Relaxed structures: amorphous Si28Sr26Al23Zr23 oxynitride with 44% N

A learned potential made each cell by melting and quenching, and DFT then relaxed it at 0 K.

A cell of the glass, with its volume free (Al10N26O33Si13Sr11Zr10), relaxed in r2SCAN+rVV10:
103
Lattice="11.3106 0 0 0 11.3106 0 0 0 11.3106" pbc="T T T"
N 7.688 9.015 0.092
O 5.989 4.239 0.228
O 6.811 0.478 0.681
Al 3.469 10.077 1.058
N 2.746 0.499 1.273
Sr 7.539 2.681 1.312
Sr 0.785 5.036 1.276
O 2.733 6.884 1.316
Si 1.667 8.204 1.434
O 0.189 7.528 1.599
Zr 6.699 10.058 1.563
O 10.93 10.975 2.276
O 4.75 10.424 2.353
Al 1.385 11.186 2.437
N 2.054 9.384 2.609
O 10.002 4.918 2.664
O 8.372 10.466 2.74
O 6.382 8.255 2.896
N 9.313 1.775 3.015
O 5.411 2.237 2.977
O 7.4 5.46 3.024
Zr 4.078 0.873 3.162
O 1.143 3.559 3.242
Si 9.642 0.142 3.257
Si 6.815 6.864 3.588
Zr 10.318 3.268 3.803
Sr 10.87 8.582 3.824
N 1.977 0.927 3.861
Al 9.092 5.707 3.994
Sr 4.158 8.655 3.955
Si 1.635 2.466 4.433
O 5.442 6.457 4.448
O 8.24 7.294 4.39
Sr 6.204 3.705 4.617
O 10.696 6.289 4.844
N 9.945 10.773 4.798
O 4.504 11.055 4.887
O 3.039 3.184 5.043
Sr 2.078 5.462 4.951
Sr 7.513 9.667 5.038
N 8.905 4.266 5.271
N 0.295 2.677 5.502
O 2.472 7.994 5.569
Sr 1.906 10.483 5.723
Al 5.391 6.525 6.242
Si 9.745 0.005 6.386
Al 4.819 0.39 6.51
O 6.794 5.551 6.503
Si 10.754 6.608 6.477
O 11.082 8.211 6.463
O 5.533 8.297 6.458
N 8.821 1.411 6.656
N 5.404 2.222 6.7
Al 3.632 2.759 6.698
Si 8.295 5.02 6.718
O 2.961 1.102 6.814
Zr 10.093 2.892 6.904
N 3.859 5.855 6.898
O 6.532 11.114 6.916
N 0.864 5.918 7.122
N 11.273 0.042 7.28
N 8.865 9.982 7.256
N 9.444 6.099 7.439
Zr 2.321 7.469 7.471
O 4.226 10.387 7.612
Zr 7.124 2.049 7.896
Si 5.066 9.029 7.864
N 8.346 3.826 7.993
N 2.736 3.578 8.093
Zr 10.731 9.469 8.105
Si 7.481 10.431 8.104
Zr 1.389 1.359 8.167
Si 3.717 5.023 8.383
O 1.561 9.165 8.366
N 11.236 2.775 8.715
O 4.035 8.074 8.683
Zr 1.059 4.759 8.769
N 6.437 9.257 8.873
O 7.667 0.361 9.131
Al 9.183 5.125 9.111
N 5.086 4.738 9.296
N 2.584 6.028 9.419
O 6.159 2.344 9.723
N 1.94 0.43 9.841
Al 1.323 9.975 10.024
Sr 5.012 0.292 10.065
O 8.045 5.903 10.147
N 10.793 9.56 10.087
N 10.712 4.873 10.198
Si 10.818 3.116 10.383
Si 5.12 3.418 10.377
Al 6.379 5.546 10.357
Si 6.296 8.703 10.543
O 5.706 7.128 10.654
Zr 3.596 7.459 10.708
O 3.827 2.571 10.87
O 9.552 2.391 11.02
Sr 9.235 11.287 11.115
Al 2.303 1.654 11.212
O 0.949 2.873 11.245
Sr 9.643 7.544 11.246
N 2.209 8.972 11.28
N 4.876 9.379 11.286

A cell of the glass, with its volume free (Al10N26O32Si12Sr12Zr10), relaxed in r2SCAN+rVV10:
102
Lattice="11.2621 0 0 0 11.2621 0 0 0 11.2621" pbc="T T T"
Si 6.039 6.896 0.045
Si 7.954 9.101 0.116
N 7.692 7.378 0.228
O 8.828 0.459 0.339
N 5.77 5.232 0.324
O 10.351 4.97 0.532
O 9.551 9.114 0.617
Al 10.476 3.167 0.979
Al 5.695 10.985 1.149
Zr 9.618 6.988 1.156
O 7.047 9.86 1.229
N 4.961 7.606 1.289
N 0.097 11.054 1.289
N 2.362 8.814 1.359
Si 4.05 9.097 1.377
N 6.265 1.399 1.472
N 8.824 2.876 1.577
Zr 4.692 2.641 1.723
Al 8.113 1.22 1.791
N 3.099 1.377 1.999
O 0.259 7.375 2.005
O 0.475 2.828 2.223
Sr 1.327 5.088 2.212
Zr 5.492 5.83 2.543
N 4.638 10.251 2.542
Zr 9.948 9.842 2.644
Si 1.462 8.253 2.669
Zr 1.093 0.954 2.798
Al 8.705 4.032 2.916
N 9.065 8.075 2.95
O 7.195 4.905 2.981
O 8.619 0 3.153
Si 3.829 0.332 3.24
N 4.4 4.2 3.22
O 10.188 4.965 3.315
O 2.274 7.036 3.503
Sr 6.759 9.118 3.558
N 0.663 9.316 3.758
O 4.914 1.356 4.036
O 5.599 7.107 4.081
N 2.49 0.065 4.236
N 8.636 3.024 4.518
O 1.514 4.221 4.508
O 0.09 1.439 4.588
Zr 6.638 3.41 4.646
Zr 10.797 3.355 4.621
Al 3.252 4.164 4.676
Sr 10.373 6.956 4.76
Si 1.818 9.909 4.941
Si 2.572 7.2 5.142
N 3.131 8.788 5.305
O 3.588 5.879 5.458
Al 5.386 6.409 5.658
Al 4.665 1.643 5.791
N 6.421 4.976 5.847
O 6.406 10.096 5.774
Sr 8.353 0.573 5.905
O 3.444 2.951 5.948
O 1.242 6.903 5.989
O 1.058 10.234 6.329
N 6.288 2.264 6.419
O 10.774 3.993 6.537
Zr 4.735 9.523 6.532
O 4.094 0.268 6.678
Sr 1.766 1.095 6.766
O 9.923 6.497 7.085
N 5.409 7.506 7.108
Sr 1.955 4.981 7.366
Zr 6.596 4.02 7.642
O 9.383 9.428 7.647
Si 9.973 4.967 7.656
Sr 0.393 8.444 7.853
N 8.462 4.509 8.214
Sr 7.99 7.489 8.19
O 8.324 0.808 8.38
Si 4.686 6.696 8.444
O 3.056 6.851 8.395
Sr 5.837 0.892 8.646
O 4.613 9.917 8.644
O 11.161 4.93 8.828
N 4.967 5.005 8.765
Al 8.95 10.529 8.921
O 3.213 0.744 9.428
O 6.276 3.038 9.638
N 5.421 7.454 9.822
N 2.028 9.464 9.785
N 7.493 9.667 9.832
Si 3.369 10.44 9.781
Al 5.704 9.233 9.864
Sr 8.619 2.707 10.008
O 10.504 10.69 9.963
Si 5.298 4.211 10.286
Al 0.142 5.545 10.446
N 11.166 7.37 10.581
N 10.904 2.087 10.825
Sr 2.052 2.336 10.82
Sr 2.889 6.96 10.765
O 1.687 4.905 11
O 4.201 3.27 11.104
Zr 0.571 9.238 11.124
N 4.538 10.079 11.14
Si 10.43 0.537 11.242

A cell of the glass, with its volume free (Al10N24O32Si11Sr11Zr10), relaxed in r2SCAN+rVV10:
98
Lattice="10.9706 0 0 0 10.9706 0 0 0 10.9706" pbc="T T T"
Zr 10.084 8.858 0.097
N 1.162 9.673 0.126
O 2.381 4.972 0.244
N 5.921 10.489 0.246
N 0.86 2.383 0.415
Zr 9.86 1.511 0.542
O 5.425 4.574 0.459
Al 7.755 10.406 0.632
Al 1.549 6.414 0.856
Si 4.641 9.628 0.926
O 7.589 6.193 1.029
Al 7.248 7.909 1.208
O 10.915 7.121 1.252
O 7.828 1.078 1.504
Sr 9.649 4.952 1.67
Si 1.714 10.201 1.671
N 3.415 10.599 1.681
Al 6.462 5.051 1.762
N 5.455 8.253 1.753
N 8.628 9.04 1.812
N 2.926 6.857 2.043
Sr 3.629 4.247 2.066
O 0.724 0.441 2.232
O 5.383 1.91 2.191
O 7.363 3.615 2.304
Zr 0.977 2.482 2.412
O 9.936 2.507 2.474
Si 6.979 2.043 2.578
Si 4.523 7.182 2.744
O 0.925 4.612 2.798
Al 4.016 0.967 2.868
N 1.285 9.085 2.871
N 5.39 5.727 3.164
Si 2.166 7.751 3.335
Zr 10.181 8.098 3.345
N 2.837 2.282 3.414
O 8.968 6.479 3.692
Sr 7.532 10.041 3.859
O 7.261 1.481 4.06
N 3.754 8.076 4.057
O 4.565 10.925 4.212
Si 0.833 5.264 4.339
N 1.005 6.959 4.293
N 9.735 9.449 4.693
Sr 0.92 10.669 4.738
Si 4.253 9.474 4.879
Sr 9.388 2.454 4.956
Si 2.64 2.922 5.046
Zr 5.536 4.736 5.105
N 2.123 4.608 5.309
N 10.441 4.768 5.284
Al 8.833 5.68 5.271
O 5.762 9.183 5.471
N 1.226 2.027 5.559
N 7.467 4.413 5.579
N 4.25 3.026 5.765
O 3.025 9.688 5.971
O 5.2 6.37 6.12
Sr 5.971 1.009 6.396
Sr 2.782 6.946 6.504
O 8.339 6.951 6.465
Al 0.662 4.59 6.71
Zr 6.575 7.801 6.751
N 8.158 2.141 7.055
Sr 9.961 8.718 7.051
Si 0.896 1.669 7.198
Si 7.561 3.721 7.21
O 10.643 0.537 7.34
O 0.636 6.227 7.487
O 7.631 9.423 7.643
Al 3.022 10.39 7.631
O 2.259 0.963 7.784
Zr 4.105 3.586 7.847
N 0.543 3.189 8.004
N 6.064 3.844 8.044
O 8.75 4.595 7.996
O 4.696 10.387 8.004
O 3.155 5.232 8.276
Zr 8.8 0.915 8.514
O 2.148 9.118 8.477
O 5.854 7.601 8.592
O 6.865 0.617 8.937
Al 9.958 3.785 8.998
Al 0.362 6.458 9.193
Zr 6.163 9.702 9.215
O 10.118 7.756 9.372
Sr 7.96 6.332 9.455
O 3.547 2.754 9.607
N 9.109 2.45 9.911
Zr 1.666 3.566 9.994
N 10.818 4.981 10.084
Sr 4.317 6.262 10.102
O 1.786 7.228 10.147
Si 2.207 8.856 10.079
Sr 5.854 2.248 10.489
O 7.571 8.527 10.521
N 9.299 10.723 10.55
O 3.81 8.886 10.566

A cell of the glass, with its volume free (Al10N26O33Si13Sr11Zr10), relaxed in r2SCAN+rVV10:
103
Lattice="11.2003 0 0 0 11.2003 0 0 0 11.2003" pbc="T T T"
Sr 4.4 1.975 0.065
Zr 10.927 2.51 0.12
N 11.037 6.622 0.077
N 1.348 1.229 0.187
Sr 1.195 8.884 0.335
N 8.768 3.797 0.505
O 9.113 1.182 0.566
N 3.782 8.76 1.044
O 4.244 6.041 1.087
N 0.589 4.102 1.166
Si 4.935 7.498 1.234
O 8.037 8.827 1.202
Zr 9.865 5.362 1.256
O 8.016 6.451 1.442
Si 8.596 2.47 1.522
O 3.388 0.313 1.745
Si 1.808 0.754 1.783
Sr 6.28 4.693 1.991
O 0.906 10.551 2.114
O 7.242 2.273 2.385
O 6.139 10.487 2.402
O 9.965 2.437 2.478
Sr 2.268 6.401 2.477
Si 7.604 7.784 2.455
N 5.923 7.486 2.685
Zr 4.4 9.989 2.83
Sr 8.363 11.03 2.815
O 0.289 8.35 3.148
N 1.566 1.655 3.245
Zr 0.471 3.423 3.237
N 10.4 5.502 3.216
Si 0.5 9.93 3.586
N 4.504 5.261 3.686
Al 10.279 7.264 3.83
N 8.459 7.827 3.903
O 1.944 4.622 3.993
Si 4.974 6.867 4.141
N 3.752 8.09 4.058
O 10.405 10.579 4.271
O 4.318 0.122 4.439
Sr 5.913 2.051 4.637
O 1.779 10.062 4.602
Si 3.426 4.486 4.697
Si 10.004 5.097 4.9
Zr 2.668 1.027 4.991
N 8.319 4.915 5.036
O 7.649 0.28 5.232
N 3.573 2.855 5.239
O 10.735 3.626 5.152
Al 7.7 6.624 5.313
Al 2.791 8.782 5.401
N 10.567 6.641 5.532
N 5.881 6.747 5.577
Sr 8.963 9.418 5.887
O 3.461 5.255 6.179
Sr 10.617 1.314 6.421
Al 7.939 3.959 6.541
O 6.175 3.842 6.574
O 3.63 9.705 6.733
Si 7.565 0.756 6.796
N 1.945 7.823 6.788
O 8.301 2.232 6.853
Al 0.118 7.532 6.908
N 1.924 1.346 6.988
Al 5.339 5.358 6.963
O 8.147 7.352 6.968
O 10.863 9.265 7.24
O 5.999 0.765 7.266
Zr 2.903 3.23 7.291
Sr 5.868 8.569 7.272
O 1.192 4.381 7.53
O 8.461 10.958 7.682
N 8.913 4.805 7.923
Si 2.758 8.9 7.894
Zr 2.344 6.107 8.156
O 4.073 4.816 8.326
Al 10.746 4.818 8.273
Si 8.01 6.287 8.293
N 6.341 5.991 8.48
N 0.042 6.606 8.527
Si 0.057 9.898 8.72
O 11.064 0.355 8.808
N 3.825 7.916 8.822
Al 5.638 0.334 8.936
N 1.775 9.804 8.941
Zr 2.031 0.764 9.059
O 3.185 2.414 9.136
O 6.22 9.88 9.315
Sr 7.349 3.467 9.569
O 4.009 11.172 9.608
N 8.666 7.014 9.731
O 11.155 3.897 9.795
Si 10.362 7.361 9.844
N 10.482 9.072 9.954
O 6.458 1.334 10.058
Zr 4.712 5.737 10.123
N 2.507 5.784 10.161
Sr 8.428 10.694 10.159
Zr 4.536 9.176 10.282
Al 0.977 5.148 10.812
O 5.511 4.128 10.949
N 5.851 7.566 10.981
Al 7.648 7.511 11.133

A cell of the glass, with its volume free (Al10N26O32Si12Sr12Zr10), relaxed in r2SCAN+rVV10:
102
Lattice="11.2007 0 0 0 11.2007 0 0 0 11.2007" pbc="T T T"
Si 2.741 8.817 0.124
N 4.141 2.649 0.183
Sr 8.601 8.835 0.428
N 7.27 1.414 0.742
Zr 2.614 1.112 0.797
Si 3.205 4.024 0.805
N 1.748 3.231 1.08
O 8.414 6.614 1.314
Sr 10.87 6.111 1.468
N 9.85 0.205 1.574
N 3.399 8.514 1.639
Al 11.18 1.436 1.802
Si 8.162 0.568 1.857
O 5.745 6.433 2.057
O 4.131 0.712 2.238
Sr 5.699 2.627 2.277
O 7.678 4.14 2.261
O 3.702 4.502 2.395
O 10.344 2.805 2.527
Al 7.373 5.877 2.526
N 1.585 0.789 2.647
O 10.337 8.78 2.597
N 7.922 10.215 2.578
Zr 3.819 6.833 2.726
Sr 5.44 9.707 2.82
Si 9.66 10.237 2.829
O 7.859 1.614 3.163
Al 8.793 3.174 3.232
Sr 1.498 9.244 3.232
O 1.69 6.733 3.31
Si 3.079 0.827 3.543
O 10.44 5.901 3.908
Al 3.124 4.014 4.036
O 3.432 2.309 4.211
O 7.547 6.019 4.319
O 4.267 7.698 4.336
O 1.502 4.471 4.443
N 10.029 10.875 4.377
Si 0.754 5.962 4.453
N 3.536 10.763 4.561
Sr 8.866 8.067 4.73
Sr 0.22 2.538 4.811
Zr 8.055 0.464 4.911
N 8.892 3.213 5.033
N 6.91 10 5.082
O 4.155 4.617 5.327
O 1.422 9.348 5.694
Zr 8.154 4.796 5.822
Si 2.546 10.606 5.977
N 6.092 1.475 6.069
N 0.831 6.56 6.058
Zr 5.385 10.736 6.123
N 1.456 0.704 6.176
Zr 10.824 10.904 6.275
Zr 4.88 3.121 6.514
Sr 3.657 6.873 6.623
Al 0.516 8.244 6.745
N 9.071 0.814 6.791
N 10.051 9.052 6.886
O 9.292 5.963 7.115
O 11.124 3.489 7.166
N 6.633 3.975 7.19
N 3.62 10.267 7.247
Zr 0.271 5.388 7.71
Al 10.113 2.172 7.812
O 6.746 10.556 7.807
Zr 7.357 1.546 7.93
O 1.204 8.432 8.34
Zr 8.685 9.846 8.334
O 5.332 6.09 8.402
O 10.995 0.814 8.528
Sr 2.164 0.987 8.527
N 4.063 3.041 8.455
N 2.128 5.746 8.466
O 8.757 2.877 8.624
Si 6.413 4.911 8.597
Al 8.851 6.718 8.663
O 7.934 8.146 9.073
Al 2.884 4.28 9.222
O 7.757 5.53 9.344
O 10.535 6.865 9.276
Sr 4.879 9.953 9.302
O 1.538 3.186 9.525
N 5.882 1.232 9.566
N 8.498 0.331 9.692
Si 0.225 8.324 9.656
Si 5.006 2.64 9.888
N 10.363 9.59 9.927
O 6.044 3.968 9.961
Al 2.505 6.684 10.005
Al 10.385 0.237 10.169
O 3.724 8.031 10.172
Si 7.03 0.418 10.611
Sr 5.746 6.691 10.836
Si 0.698 3.093 10.935
O 10.734 4.207 10.927
N 3.322 5.259 10.874
N 1.3 7.862 10.948
O 2.752 10.459 10.92
Sr 8.436 3.638 10.962
N 0.408 1.378 11.143
O 6.506 10.113 11.056

A cell of the glass, with its volume free (Al10N26O33Si13Sr11Zr10), relaxed in r2SCAN+rVV10:
103
Lattice="11.338 0 0 0 11.338 0 0 0 11.338" pbc="T T T"
N 6.733 2.625 0.045
Zr 10.202 11.198 0.099
Al 6.671 9.611 0.241
Si 8.314 3.306 0.345
N 8.299 10.465 0.318
N 9.207 1.784 0.498
O 0.62 8.044 0.494
N 2.569 10.304 0.727
O 10.074 6.11 0.826
Al 0.83 2.554 1.005
Zr 7.223 0.901 1.245
N 5.584 10.904 1.25
O 2.432 3.052 1.518
O 6.74 8.297 1.456
Sr 9.478 8.325 1.498
Al 1.382 9.227 1.508
O 11.194 10.288 1.739
N 8.437 4.057 1.831
Sr 3.525 0.969 2.288
Al 9.601 5.352 2.32
Sr 6.385 5.787 2.394
N 0.127 1.83 2.542
Zr 9.562 2.561 2.969
Zr 5.813 9.276 2.992
Al 11.139 0.143 3.059
O 7.213 1.955 3.119
O 1.779 8.636 3.15
O 4.355 7.765 3.219
O 9.35 0.347 3.271
N 8.748 6.573 3.266
O 10.59 4.386 3.387
Sr 1.503 3.676 3.847
O 4.011 10.162 3.786
Si 3.215 8.702 3.931
N 9.293 9.19 4.048
O 6.945 10.678 4.024
O 4.704 2.19 4.088
Si 6.272 2.654 4.321
Si 8.564 10.676 4.325
O 6.394 4.294 4.353
Si 8.458 7.757 4.369
O 6.801 8.001 4.374
O 0.667 10.917 4.456
O 9.597 2.527 5.023
Sr 0.167 8.51 5.187
Sr 8.795 4.778 5.326
N 2.379 5.45 5.488
N 2.888 8.363 5.607
Sr 4.999 0.244 5.683
N 1.134 1.981 5.841
Si 1.162 0.292 5.858
O 8.852 7.255 5.913
O 8.823 11.249 5.851
N 6.602 2.197 5.978
O 2.622 10.956 6.186
Si 3.055 6.804 6.303
Sr 4.621 4.052 6.475
O 11.068 5.464 6.657
Sr 6.479 7.84 6.744
Zr 10.278 1.872 6.764
Si 1.347 5.343 6.877
O 4.493 6.466 7.011
Si 3.086 9.542 6.995
N 0.033 11.172 7.081
N 4.716 9.611 7.291
Al 1.79 2.533 7.458
O 1.833 6.794 7.526
O 8.879 3.55 7.553
O 3.445 1.95 7.726
Zr 9.117 10.474 7.696
Zr 7.251 2.073 7.831
O 2.045 4.222 7.839
Zr 9.953 6.844 7.859
N 10.512 8.785 7.867
O 7.319 9.805 8.077
N 1.966 9.285 8.235
O 0.227 2.511 8.281
O 8.053 6.283 8.331
Si 0.439 9.978 8.277
N 9.105 1.041 8.475
O 5.658 0.783 8.617
Al 5.675 10.23 8.678
N 6.43 3.79 8.788
Al 8.081 4.597 8.809
Si 4.154 1.399 9.103
N 10.933 6.309 9.596
Sr 4.885 7.005 9.599
N 3.394 0.229 9.946
Zr 1.118 7.797 9.912
Zr 10.568 2.503 10.011
O 4.34 2.756 10.039
N 0.156 10.234 9.956
O 2.72 6.822 10.324
N 5.444 9.375 10.271
Si 5.748 3.594 10.363
N 9.024 4.246 10.368
Al 1.723 11.215 10.63
Si 10.463 5.245 10.849
Sr 2.685 4.486 10.864
N 0.566 1.296 10.989
O 5.276 5.001 11.044
N 0.19 3.964 11.221
Al 4.191 10.419 11.202
